Relaxed point defects in Sm2As4O9 (P-1)

Each is one defect in a periodic cell, named by the atoms that it adds and removes. Nearby atoms may have rearranged, and its site needn't be the most stable one. Unless it was free, the lattice is the bulk crystal's, which may come from another functional.

One O vacancy (As24O53Sm12, charge +2), loosely relaxed in r2SCAN:
89
Lattice="-2.5962 -5.6946 -9.23 -8.7206 7.3448 0.0192 0.4407 9.0043 -9.2181" pbc="T T T"
As -8.315 8.568 -17.601
O -1.794 4.654 -16.206
O -8.694 8.992 -15.961
As -5.633 7.097 -15.768
As -5.236 3.909 -15.681
O -2.414 0.698 -15.388
O -4.643 5.629 -15.199
O -3.961 3.03 -14.892
Sm -9.248 6.741 -14.893
Sm -10.375 10.176 -14.635
O -6.744 7.173 -14.369
O -8.217 11.101 -14.306
O -6.294 3.81 -14.243
O -1.667 5.156 -13.297
O -9.07 8.459 -13.284
O -8.722 5.052 -13.181
Sm -6.865 9.425 -13.062
Sm -5.005 2.006 -13.024
O -4.346 9.522 -12.835
Sm -7.965 12.856 -12.762
Sm -6.281 5.537 -12.653
O -2.57 7.561 -12.669
O -2.707 2.004 -12.62
O -10.786 6.652 -12.486
O -6.103 11.521 -12.361
O -4.124 5.301 -12.234
As -2.523 5.743 -11.864
As -10.182 8.365 -11.887
As -9.888 5.15 -11.829
O -4.968 0.075 -11.567
As -3.472 8.738 -11.605
O -8.487 10.536 -11.613
O -6.262 3.329 -11.546
O -6.54 7.685 -11.477
O -4.55 -2.239 -10.554
O -6.691 5.463 -10.261
O -8.138 12.7 -10.309
As -5.19 -0.536 -9.962
As -7.062 3.652 -10.03
As -8.862 11.033 -9.998
As -7.161 7.227 -9.897
As -8.693 14.392 -9.819
O -3.314 -4.51 -9.568
O -7.091 14.999 -9.28
O -3.729 0.119 -9.147
O -7.537 10.309 -9.008
O -5.818 3.128 -8.857
O -5.827 7.682 -8.802
As -4.1 3.672 -8.702
As -10.622 3.473 -8.614
As -5.884 10.859 -8.561
As -2.144 -0.481 -8.529
As -4.156 7.081 -8.458
O -2.669 -2.23 -8.248
O -4.591 5.338 -8.127
O -6.385 12.57 -8.085
O -3.924 3.174 -7.036
O -5.921 10.424 -6.872
O -2.343 -0.105 -6.835
O -4.178 7.424 -6.759
As -7.659 2.291 -6.559
As -1.166 5.428 -6.628
As -0.792 2.146 -6.48
As -7.98 5.501 -6.54
O -4.724 -0.944 -6.047
O -6.63 6.432 -6.021
O -6.357 1.329 -5.931
O -0.318 3.908 -5.892
O -7.077 3.98 -5.919
Sm -2.828 -2.322 -5.807
Sm -4.075 1.273 -5.748
Sm -4.736 5.148 -5.71
O -8.212 8.621 -5.745
Sm -5.896 8.571 -5.445
O -9.112 5.599 -5.152
O -2.284 5.607 -5.233
O -1.88 1.909 -5.036
O -4.119 3.436 -4.136
O -4.563 6.871 -4.097
Sm -1.69 3.882 -3.72
Sm -9.118 7.672 -3.698
O -6.872 7.691 -3.352
O -6.165 5 -3.281
O -8.625 9.849 -3.098
As -5.192 3.491 -2.709
As -5.626 6.686 -2.672
O -2.455 0.982 -2.272
O -9.016 5.862 -2.275
As -2.352 1.814 -0.651

One O vacancy (As24O53Sm12, charge +1, atomic moments summing to 0.6 μB), loosely relaxed in r2SCAN:
89
Lattice="-2.5962 -5.6946 -9.23 -8.7206 7.3448 0.0192 0.4407 9.0043 -9.2181" pbc="T T T"
As -8.449 8.678 -17.662
O -1.737 4.762 -16.114
O -8.629 9.081 -15.985
As -5.195 3.955 -15.704
As -5.609 7.133 -15.741
O -2.34 0.772 -15.376
O -4.634 5.66 -15.121
O -3.945 3.012 -14.969
Sm -9.174 6.798 -14.9
Sm -10.351 10.227 -14.632
O -6.294 3.833 -14.299
O -6.72 7.209 -14.343
O -8.193 11.163 -14.274
O -8.707 5.057 -13.265
O -9.04 8.5 -13.297
O -1.785 5.138 -13.227
Sm -4.967 2.143 -12.964
Sm -6.874 9.46 -12.938
Sm -6.148 5.542 -12.698
Sm -7.996 12.892 -12.712
O -2.657 1.966 -12.632
O -4.555 9.374 -12.598
O -3.836 6.738 -12.495
O -10.708 6.651 -12.438
O -4.235 4.263 -12.242
O -6.114 11.596 -12.244
As -9.8 5.113 -11.856
As -10.118 8.375 -11.878
As -3.323 8.422 -11.857
As -2.883 5.248 -11.83
O -6.664 3.287 -11.608
O -8.533 10.637 -11.587
O -4.932 0.237 -11.522
O -6.809 7.589 -11.475
O -4.573 -2.026 -10.432
O -6.379 5.42 -10.267
O -8.26 12.804 -10.284
As -6.975 3.697 -9.952
As -8.907 11.098 -9.96
As -5.077 -0.278 -9.873
As -0.157 7.157 -9.879
As -7.003 7.105 -9.811
O -3.615 -4.379 -9.264
O -3.487 0.282 -9.258
O -5.541 2.975 -9.126
O -5.463 7.723 -9.124
O -7.374 15.107 -9.084
O -7.534 10.393 -9.025
As -3.938 3.586 -8.58
As -5.876 10.964 -8.612
As -10.757 3.565 -8.543
As -3.954 6.981 -8.456
As -2.031 -0.406 -8.443
O -2.682 -2.106 -8.119
O -4.538 5.267 -8.098
O -6.42 12.653 -8.096
O -4 3.109 -6.902
O -5.856 10.487 -6.938
O -2.289 0.044 -6.787
O -4.143 7.411 -6.792
As -7.92 5.427 -6.58
As -1.1 5.509 -6.593
As -7.56 2.261 -6.484
As -0.768 2.317 -6.505
O -4.7 -0.886 -6.079
O -6.605 6.455 -6.148
O -6.97 3.98 -5.907
O -0.197 4.013 -5.892
O -8.175 8.721 -5.859
O -6.298 1.333 -5.751
Sm -2.822 -2.194 -5.652
Sm -4.713 5.15 -5.667
Sm -5.842 8.596 -5.517
Sm -3.985 1.242 -5.441
O -9.044 5.559 -5.184
O -2.218 5.638 -5.204
O -1.795 2.134 -5.026
O -4.516 6.896 -4.125
O -2.63 -0.379 -4.019
O -4.076 3.455 -3.986
Sm -9.098 7.712 -3.92
Sm -1.61 4.014 -3.623
O -6.84 7.736 -3.469
O -6.163 5.062 -3.304
O -8.617 9.857 -3.031
As -5.602 6.784 -2.717
As -5.216 3.598 -2.611
O -9.071 5.975 -2.302
As -2.553 2.133 -0.409

One Sm vacancy (As24O54Sm11, charge -3), loosely relaxed in r2SCAN:
89
Lattice="-2.5962 -5.6946 -9.23 -8.7206 7.3448 0.0192 0.4407 9.0043 -9.2181" pbc="T T T"
As -8.326 8.616 -17.615
O -10.254 11.802 -16.373
O -8.699 9.041 -15.986
As -5.707 7.056 -15.868
As -5.259 3.984 -15.696
O -2.408 0.802 -15.399
O -3.991 3.044 -14.98
O -4.838 5.654 -15.027
Sm -9.237 6.829 -14.883
Sm -1.687 3.007 -14.681
O -6.782 7.297 -14.406
O -6.359 3.737 -14.289
O -8.199 11.217 -14.3
O -8.642 5.12 -13.277
O -9.089 8.563 -13.331
O -1.75 4.919 -13.059
Sm -5.015 2.09 -12.993
Sm -6.89 9.461 -13.002
Sm -6.1 5.58 -12.829
O -4.623 9.213 -12.744
Sm -8.158 12.898 -12.683
O -2.723 1.953 -12.644
O -10.705 6.682 -12.503
O -3.927 6.64 -12.371
O -4.304 4.185 -12.266
O -6.194 11.583 -12.218
As -3.306 8.349 -11.978
As -9.747 5.2 -11.88
As -10.162 8.398 -11.907
As -2.941 5.166 -11.802
O -6.728 3.218 -11.621
O -4.987 0.218 -11.54
O -6.863 7.569 -11.508
O -8.53 10.526 -11.533
O -4.472 -1.937 -10.331
O -6.317 5.394 -10.342
O -8.314 12.731 -10.257
As -6.929 3.694 -9.979
As -8.871 10.999 -9.917
As -4.998 -0.239 -9.849
As -6.934 7.063 -9.848
As -0.057 7.111 -9.741
O -3.353 0.298 -9.413
O -7.087 14.971 -9.367
O -3.655 -4.374 -9.228
O -5.453 2.952 -9.233
O -5.349 7.677 -9.243
O -7.432 10.314 -9.06
As -3.865 3.52 -8.594
As -10.773 3.656 -8.618
As -1.988 -0.513 -8.479
As -3.871 6.966 -8.472
As -5.818 10.919 -8.548
O -4.436 5.232 -8.155
O -6.407 12.608 -8.103
O -2.723 -2.096 -8.035
O -2.186 0.331 -6.989
O -4.018 3.056 -6.929
O -5.899 10.442 -6.879
O -4.134 7.381 -6.818
O -4.937 -0.782 -6.569
As -1.11 5.423 -6.557
As -0.799 2.209 -6.543
As -7.539 2.313 -6.494
As -7.989 5.537 -6.474
O -6.533 6.477 -6.307
O -6.959 4.026 -6.02
O -0.169 4 -5.87
O -8.243 8.621 -5.807
O -6.279 1.446 -5.699
Sm -4.72 5.1 -5.722
Sm -3.966 0.983 -5.557
Sm -5.909 8.544 -5.449
O -2.258 5.557 -5.189
O -1.854 2.125 -5.111
O -8.741 5.691 -4.914
O -2.68 -0.477 -4.132
O -4.591 6.834 -4.14
O -4.173 3.504 -4.016
Sm -0.558 0.398 -3.773
Sm -1.684 3.856 -3.542
O -6.906 7.701 -3.419
O -6.267 5.04 -3.259
O -8.493 9.903 -3.083
As -5.658 6.735 -2.705
As -5.285 3.589 -2.631
O -2.21 1.673 -2.449
O -9.247 5.943 -2.164
As -2.488 2.046 -0.781

One Sm vacancy (As24O54Sm11, charge -2, atomic moments summing to 0.8 μB), loosely relaxed in r2SCAN:
89
Lattice="-2.5962 -5.6946 -9.23 -8.7206 7.3448 0.0192 0.4407 9.0043 -9.2181" pbc="T T T"
As -8.331 8.614 -17.612
O -10.247 11.812 -16.36
O -8.7 9.037 -15.981
As -5.674 7.057 -15.836
As -5.257 3.972 -15.69
O -2.409 0.797 -15.393
O -3.986 3.038 -14.982
O -4.823 5.648 -15.012
Sm -9.244 6.822 -14.883
Sm -1.681 2.984 -14.671
O -6.775 7.292 -14.412
O -6.359 3.733 -14.29
O -8.2 11.215 -14.297
O -8.647 5.117 -13.251
O -9.09 8.556 -13.326
O -1.747 4.922 -13.07
Sm -5.018 2.081 -12.996
Sm -6.902 9.465 -12.994
Sm -6.131 5.562 -12.818
O -4.619 9.221 -12.749
Sm -8.149 12.9 -12.68
O -2.72 1.957 -12.637
O -10.71 6.68 -12.495
O -3.913 6.64 -12.378
O -4.311 4.188 -12.286
O -6.191 11.577 -12.21
As -3.301 8.347 -12.025
As -9.768 5.195 -11.87
As -10.161 8.398 -11.902
As -2.942 5.148 -11.826
O -6.726 3.215 -11.622
O -4.995 0.212 -11.539
O -6.862 7.566 -11.514
O -8.541 10.527 -11.532
O -4.474 -1.939 -10.332
O -6.316 5.391 -10.347
O -8.315 12.731 -10.255
As -6.919 3.687 -9.977
As -5.009 -0.239 -9.852
As -6.93 7.063 -9.852
As -8.872 11.002 -9.913
As -0.06 7.108 -9.739
O -3.365 0.303 -9.409
O -7.092 14.971 -9.358
O -5.342 7.681 -9.261
O -3.64 -4.369 -9.237
O -5.435 2.948 -9.248
O -7.435 10.315 -9.06
As -3.859 3.533 -8.6
As -10.784 3.66 -8.597
As -2.008 -0.488 -8.478
As -3.872 6.965 -8.486
As -5.821 10.916 -8.547
O -4.443 5.238 -8.161
O -6.406 12.607 -8.1
O -2.724 -2.082 -8.043
O -2.183 0.35 -6.989
O -4.016 3.064 -6.935
O -5.9 10.448 -6.875
O -4.124 7.395 -6.833
As -1.118 5.43 -6.556
O -4.904 -0.784 -6.529
As -0.79 2.223 -6.536
As -7.543 2.31 -6.494
As -7.988 5.537 -6.477
O -6.533 6.477 -6.318
O -6.965 4.025 -6.023
O -0.176 4.002 -5.866
O -8.241 8.626 -5.803
O -6.282 1.441 -5.697
Sm -4.722 5.102 -5.731
Sm -3.965 1.033 -5.558
Sm -5.909 8.542 -5.458
O -2.261 5.56 -5.186
O -1.85 2.125 -5.105
O -8.738 5.694 -4.917
O -2.669 -0.482 -4.161
O -4.593 6.832 -4.144
O -4.176 3.491 -4.022
Sm -0.543 0.394 -3.771
Sm -1.694 3.859 -3.552
O -6.901 7.699 -3.418
O -6.261 5.034 -3.261
O -8.51 9.901 -3.083
As -5.653 6.734 -2.703
As -5.281 3.584 -2.631
O -2.239 1.651 -2.435
O -9.254 5.942 -2.163
As -2.48 2.055 -0.773

One As vacancy (As23O54Sm12, charge -3), loosely relaxed in r2SCAN:
89
Lattice="-2.5962 -5.6946 -9.23 -8.7206 7.3448 0.0192 0.4407 9.0043 -9.2181" pbc="T T T"
As -8.483 8.636 -17.698
O -1.628 4.75 -16.109
O -8.655 9.038 -16.023
As -5.591 7.12 -15.805
As -5.236 3.898 -15.735
O -2.362 0.813 -15.398
O -4.692 5.623 -15.192
O -3.948 3.029 -14.959
Sm -9.19 6.797 -14.914
Sm -2.425 6.745 -14.633
Sm -10.34 10.26 -14.62
O -6.692 7.217 -14.403
O -6.287 3.803 -14.288
O -8.14 11.134 -14.299
O -8.617 5.12 -13.307
O -9.007 8.511 -13.34
O -1.735 4.973 -13.174
Sm -4.983 2.09 -12.959
Sm -6.805 9.462 -13.018
O -2.645 1.935 -12.675
Sm -5.984 5.549 -12.728
Sm -7.883 12.921 -12.739
O -3.833 6.513 -12.637
O -4.474 9.852 -12.611
O -10.66 6.683 -12.473
O -4.216 4.094 -12.067
O -6.199 11.565 -12.143
As -9.687 5.186 -11.893
As -10.084 8.389 -11.918
As -2.911 5.248 -11.818
O -6.653 3.287 -11.617
O -8.545 10.505 -11.592
O -4.902 0.203 -11.522
O -6.732 7.615 -11.525
O -4.549 -1.966 -10.272
O -6.409 5.447 -10.281
O -8.306 12.736 -10.308
As -7.057 3.722 -10.006
As -8.92 11.021 -9.997
As -5.318 -0.329 -9.918
As -7.089 7.115 -9.896
As -0.215 7.079 -9.898
O -3.62 -4.332 -9.076
O -7.525 10.338 -9.058
O -7.419 15.023 -9.116
O -3.967 0.302 -8.954
O -5.704 3.04 -9.028
O -5.686 7.716 -8.968
As -2.287 -0.358 -8.669
As -4.046 3.621 -8.569
As -5.881 10.898 -8.599
As -10.776 3.702 -8.486
As -4.084 6.995 -8.469
O -6.427 12.602 -8.125
O -4.6 5.299 -8.017
O -2.7 -2.008 -7.921
O -2.106 0.449 -7.183
O -4.027 3.122 -6.919
O -5.884 10.457 -6.921
O -4.12 7.509 -6.827
As -0.697 2.305 -6.606
As -7.918 5.444 -6.606
As -7.551 2.232 -6.55
As -1.089 5.454 -6.54
O -6.567 6.431 -6.181
O -4.703 -0.917 -6.092
O -6.956 3.933 -6.027
O -6.278 1.299 -5.851
O -0.074 4.049 -5.901
O -8.186 8.666 -5.868
Sm -3.854 1.167 -5.499
Sm -4.79 5.01 -5.493
Sm -5.875 8.558 -5.455
O -1.752 2.237 -5.176
O -8.988 5.494 -5.204
O -2.197 5.554 -5.143
O -2.477 -0.356 -4.555
O -4.535 6.88 -4.133
O -4.061 3.299 -4.03
Sm -0.546 0.412 -3.847
O -6.344 5.138 -3.561
Sm -1.623 3.854 -3.523
O -6.882 7.787 -3.475
O -8.464 9.928 -3.072
As -5.762 6.621 -2.804
As -4.905 2.434 -2.665
O -2.063 1.588 -2.389
O -9.123 5.921 -2.298
As -2.465 1.956 -0.761

One As vacancy (As23O54Sm12, charge -2, atomic moments summing to 0.8 μB), loosely relaxed in r2SCAN:
89
Lattice="-2.5962 -5.6946 -9.23 -8.7206 7.3448 0.0192 0.4407 9.0043 -9.2181" pbc="T T T"
As -8.513 8.626 -17.697
O -1.645 4.714 -16.139
O -8.63 9.024 -16.015
As -5.6 7.118 -15.834
As -5.218 3.883 -15.746
O -2.352 0.771 -15.346
O -4.654 5.615 -15.284
O -3.937 3.011 -14.962
Sm -9.178 6.781 -14.917
Sm -10.33 10.241 -14.627
O -6.697 7.182 -14.43
O -6.262 3.834 -14.292
O -8.137 11.145 -14.314
O -1.725 4.991 -13.252
O -8.616 5.116 -13.289
O -8.992 8.504 -13.335
Sm -6.803 9.458 -13.058
Sm -4.963 2.117 -12.937
O -2.629 1.962 -12.659
Sm -5.974 5.577 -12.726
O -3.789 6.561 -12.745
O -4.437 9.841 -12.697
Sm -7.888 12.935 -12.739
O -10.664 6.686 -12.491
O -6.176 11.56 -12.195
O -4.195 4.154 -12.089
As -9.69 5.206 -11.882
As -2.878 5.303 -11.893
As -10.082 8.384 -11.922
O -6.63 3.322 -11.627
O -8.522 10.542 -11.615
O -4.841 0.235 -11.477
O -6.664 7.657 -11.527
O -4.564 -1.975 -10.287
O -6.418 5.476 -10.298
O -8.307 12.751 -10.309
As -7.053 3.744 -10.018
As -8.945 11.038 -10.024
As -5.255 -0.311 -9.878
As -0.236 7.087 -9.895
As -7.082 7.156 -9.91
O -3.661 -4.429 -9.097
O -5.699 3.046 -9.047
O -7.592 10.347 -9.026
O -7.485 15.026 -9.023
O -3.874 0.278 -8.887
O -5.705 7.741 -8.921
As -10.799 3.576 -8.552
As -4.051 3.661 -8.614
As -5.928 10.891 -8.614
As -2.239 -0.44 -8.523
As -4.105 7.001 -8.447
O -6.456 12.594 -8.118
O -2.757 -2.132 -8.048
O -4.653 5.303 -8.047
O -3.986 3.145 -6.961
O -2.158 0.082 -6.88
O -5.885 10.445 -6.935
O -4.133 7.435 -6.778
As -7.582 2.276 -6.579
As -7.953 5.498 -6.591
As -0.685 2.291 -6.549
As -1.109 5.479 -6.539
O -4.723 -0.918 -6.092
O -6.603 6.466 -6.136
O -6.996 3.978 -6.03
O -0.111 4.006 -5.969
O -6.288 1.346 -5.905
O -8.144 8.716 -5.787
Sm -3.924 1.212 -5.587
Sm -2.876 -2.3 -5.54
Sm -4.798 5.066 -5.521
Sm -5.835 8.576 -5.434
O -9.041 5.544 -5.19
O -1.755 2.179 -5.131
O -2.188 5.545 -5.125
O -2.557 -0.362 -4.411
O -4.061 3.327 -4.066
O -4.516 6.88 -4.104
Sm -9.169 7.8 -3.747
O -6.348 5.157 -3.556
Sm -1.655 3.863 -3.507
O -6.849 7.818 -3.421
O -8.473 9.941 -3.038
As -5.739 6.611 -2.782
As -4.888 2.433 -2.706
O -2.062 1.568 -2.388
O -9.075 5.952 -2.281
As -2.488 1.94 -0.767

One interstitial O atom (As24O55Sm12, charge -2), loosely relaxed in r2SCAN:
91
Lattice="-2.5962 -5.6946 -9.23 -8.7206 7.3448 0.0192 0.4407 9.0043 -9.2181" pbc="T T T"
As -8.469 8.77 -17.621
O -1.704 4.741 -16.135
O -8.647 9.212 -15.905
As -5.27 3.958 -15.752
As -5.657 7.164 -15.724
O -2.377 0.786 -15.299
O -4.687 5.65 -15.196
O -4 3.023 -15.027
Sm -9.133 6.89 -14.987
Sm -1.672 2.91 -14.618
O -6.392 3.803 -14.367
O -6.697 7.267 -14.274
O -8.23 11.172 -14.177
O -1.869 5.073 -13.252
O -8.646 5.315 -13.169
O -9.068 8.543 -13.219
Sm -5.032 2.062 -13.054
Sm -6.287 5.523 -12.654
Sm -6.896 9.458 -12.747
Sm -7.987 12.933 -12.67
O -2.712 2.031 -12.61
O -3.9 6.673 -12.582
O -4.542 9.306 -12.545
O -2.088 -0.61 -12.366
O -4.381 4.207 -12.341
O -6.126 11.585 -12.136
As -3.026 5.178 -11.894
As -3.275 8.321 -11.903
As -9.772 5.265 -11.811
As -10.19 8.426 -11.833
O -6.814 2.929 -11.712
O -4.978 0.214 -11.53
O -8.538 10.729 -11.452
O -6.821 7.719 -11.204
O -6.546 5.109 -10.444
O -4.49 -1.95 -10.317
O -8.375 12.965 -10.274
As -6.957 3.473 -10.031
As -5.081 -0.248 -9.856
As -0.169 7.348 -9.892
As -9.092 11.296 -9.906
O -4.814 7.102 -9.727
As -6.634 7.235 -9.51
O -5.375 2.763 -9.405
O -3.473 0.317 -9.261
O -3.697 -4.372 -9.134
O -7.433 15.254 -9.009
O -7.927 10.713 -8.714
As -3.866 3.267 -8.589
As -10.789 3.535 -8.576
As -6.101 10.559 -8.628
As -3.6 6.65 -8.525
As -2.023 -0.403 -8.445
O -6.321 8.736 -8.417
O -4.33 4.995 -8.16
O -2.645 -2.108 -8.125
O -6.348 12.828 -8.091
O -4.152 7.203 -6.97
O -4.192 2.857 -6.924
O -5.907 10.638 -6.871
O -2.302 0.033 -6.797
As -8.005 5.291 -6.621
As -0.785 2.338 -6.548
As -1.077 5.452 -6.547
As -7.61 2.132 -6.403
O -6.651 6.328 -6.34
O -4.702 -0.899 -6.129
O -7.003 3.9 -5.925
O -0.156 3.99 -5.866
Sm -5.901 8.49 -5.919
O -8.242 8.685 -5.907
Sm -4.778 5.025 -5.758
Sm -2.842 -2.237 -5.683
O -6.359 1.24 -5.602
Sm -4.01 1.186 -5.353
O -9.06 5.508 -5.188
O -2.233 5.535 -5.194
O -1.835 2.154 -5.096
O -4.542 6.801 -4.296
O -2.639 -0.511 -4.117
O -4.141 3.421 -4.043
Sm -9.167 7.831 -3.858
O -6.833 7.782 -3.736
Sm -1.656 3.885 -3.526
O -6.225 5.012 -3.449
O -8.48 9.934 -3.092
As -5.623 6.886 -2.883
As -5.249 3.674 -2.653
O -2.164 1.601 -2.421
O -8.962 6.107 -2.313
As -2.511 2.034 -0.785

One interstitial O atom (As24O55Sm12, charge -1, atomic moments summing to 0.8 μB), loosely relaxed in r2SCAN:
91
Lattice="-2.5962 -5.6946 -9.23 -8.7206 7.3448 0.0192 0.4407 9.0043 -9.2181" pbc="T T T"
As -8.485 8.687 -17.652
O -1.703 4.737 -16.145
O -8.648 9.113 -15.951
As -5.268 3.948 -15.745
As -5.658 7.14 -15.73
O -2.373 0.761 -15.312
O -4.689 5.638 -15.17
O -4.009 3.005 -15.01
Sm -9.154 6.844 -14.946
Sm -1.677 2.888 -14.656
O -6.401 3.799 -14.366
O -6.707 7.241 -14.286
O -8.231 11.138 -14.213
O -1.839 5.081 -13.249
O -8.645 5.283 -13.171
O -9.06 8.523 -13.231
Sm -5.033 2.088 -13.012
Sm -6.892 9.463 -12.809
Sm -6.272 5.505 -12.673
Sm -8.019 12.919 -12.697
O -2.704 2.019 -12.63
O -3.885 6.687 -12.585
O -4.545 9.318 -12.555
O -2.073 -0.623 -12.376
O -4.347 4.226 -12.324
O -6.14 11.601 -12.179
As -2.997 5.207 -11.892
As -3.266 8.34 -11.916
As -9.766 5.251 -11.803
As -10.186 8.419 -11.843
O -6.764 3.165 -11.668
O -4.993 0.227 -11.518
O -8.517 10.684 -11.468
O -6.766 7.687 -11.256
O -4.504 -1.943 -10.306
O -6.497 5.283 -10.325
O -8.442 12.925 -10.306
As -6.924 3.578 -9.975
As -9.147 11.251 -9.956
As -0.202 7.315 -9.913
As -5.086 -0.244 -9.845
O -4.667 7.165 -9.733
As -6.448 7.253 -9.611
O -5.352 2.849 -9.398
O -3.475 0.328 -9.265
O -3.727 -4.361 -9.112
O -7.461 15.146 -8.991
O -7.998 10.745 -8.702
As -3.832 3.298 -8.567
As -10.808 3.54 -8.585
As -6.189 10.691 -8.634
As -2.027 -0.391 -8.451
As -3.507 6.687 -8.456
O -6.46 8.643 -8.507
O -2.639 -2.101 -8.126
O -4.267 5.044 -8.146
O -6.345 12.703 -8.103
O -4.156 7.254 -6.956
O -4.197 2.899 -6.91
O -5.992 10.557 -6.898
O -2.31 0.046 -6.804
As -7.999 5.295 -6.623
As -0.797 2.323 -6.534
As -1.08 5.427 -6.538
As -7.593 2.15 -6.424
O -6.629 6.315 -6.348
O -4.714 -0.908 -6.132
O -7.006 3.895 -5.911
Sm -5.925 8.471 -5.862
O -8.258 8.664 -5.891
O -0.162 3.974 -5.841
Sm -2.846 -2.238 -5.69
Sm -4.748 5.037 -5.744
O -6.348 1.245 -5.633
Sm -4.008 1.182 -5.37
O -9.059 5.509 -5.203
O -2.244 5.538 -5.191
O -1.847 2.156 -5.085
O -4.55 6.828 -4.253
O -2.64 -0.502 -4.135
O -4.153 3.439 -4.031
Sm -9.192 7.831 -3.844
O -6.869 7.729 -3.728
Sm -1.653 3.886 -3.514
O -6.223 5.041 -3.388
O -8.477 9.923 -3.069
As -5.672 6.828 -2.871
As -5.247 3.647 -2.635
O -2.172 1.611 -2.411
O -8.96 6.083 -2.32
As -2.532 2.041 -0.776

One interstitial Sm atom (As24O54Sm13, charge +3), loosely relaxed in r2SCAN:
91
Lattice="-2.5962 -5.6946 -9.23 -8.7206 7.3448 0.0192 0.4407 9.0043 -9.2181" pbc="T T T"
As -8.442 8.548 -17.671
O -1.674 4.743 -16.115
O -8.666 9.025 -16.031
As -5.5 7.185 -15.882
As -5.19 3.894 -15.815
O -2.369 0.778 -15.362
O -4.643 5.631 -15.203
O -3.958 2.957 -15.067
Sm -9.213 6.82 -14.854
Sm -10.364 10.235 -14.67
O -6.678 7.242 -14.542
O -6.272 3.765 -14.376
O -8.194 11.165 -14.32
O -8.599 5.082 -13.315
O -9.015 8.529 -13.348
O -1.782 5.04 -13.229
Sm -4.95 2.046 -12.978
Sm -5.992 5.56 -12.98
Sm -6.877 9.461 -13.02
O -2.64 1.982 -12.662
Sm -8.051 12.875 -12.702
O -3.786 6.666 -12.561
O -4.568 9.322 -12.619
O -10.619 6.689 -12.504
O -4.24 4.189 -12.331
O -6.17 11.536 -12.237
As -3.261 8.393 -11.96
As -9.675 5.22 -11.861
As -10.096 8.41 -11.923
As -2.9 5.156 -11.847
O -6.726 3.074 -11.708
O -6.738 7.473 -11.719
O -8.63 10.616 -11.674
O -4.81 0.285 -11.414
O -6.231 5.265 -10.529
O -8.295 12.703 -10.256
O -4.55 -1.877 -10.168
As -7.073 6.78 -10.204
As -6.942 3.578 -10.076
As -8.984 11.032 -10.043
As -5.143 -0.148 -9.752
As -0.191 7.049 -9.793
O -5.508 2.88 -9.242
O -7.531 10.227 -9.214
O -7.311 14.961 -9.198
As -2.119 -0.629 -9.107
O -5.817 7.534 -9.088
O -3.813 -4.28 -8.953
O -3.63 0.336 -8.882
As -2.127 -3.765 -8.56
As -3.951 3.528 -8.59
As -5.883 10.846 -8.631
As -4.144 6.942 -8.469
O -4.624 5.212 -8.143
O -2.526 -2.029 -7.988
O -9.832 7.556 -7.966
O -6.424 12.465 -8.015
Sm -7.725 8.259 -7.82
O -6.13 10.057 -7.078
O -4.059 3.093 -6.905
O -4.321 7.357 -6.808
As -8.072 5.327 -6.574
As -7.573 2.278 -6.52
As -1.181 5.551 -6.482
As -0.849 2.499 -6.311
O -6.836 6.577 -6.327
O -4.587 -0.873 -6.118
O -6.979 4.015 -5.877
O -6.326 1.318 -5.801
O -0.247 4.084 -5.71
Sm -4.793 5.133 -5.704
O -8.242 8.816 -5.661
Sm -2.822 -2.325 -5.6
Sm -4.094 1.297 -5.352
O -9.122 5.531 -5.163
O -2.272 5.634 -5.086
Sm -5.785 8.604 -5.135
O -1.904 2.15 -4.981
O -2.646 -0.414 -4.191
O -4.607 6.788 -4.089
O -4.188 3.468 -4.02
Sm -0.505 0.465 -3.6
Sm -1.668 3.943 -3.366
O -6.91 7.636 -3.301
O -6.271 5.003 -3.221
O -8.473 9.948 -2.96
As -5.275 3.546 -2.604
As -5.639 6.663 -2.611
O -2.168 1.673 -2.312
O -9.259 5.888 -2.225
As -2.583 2.095 -0.675
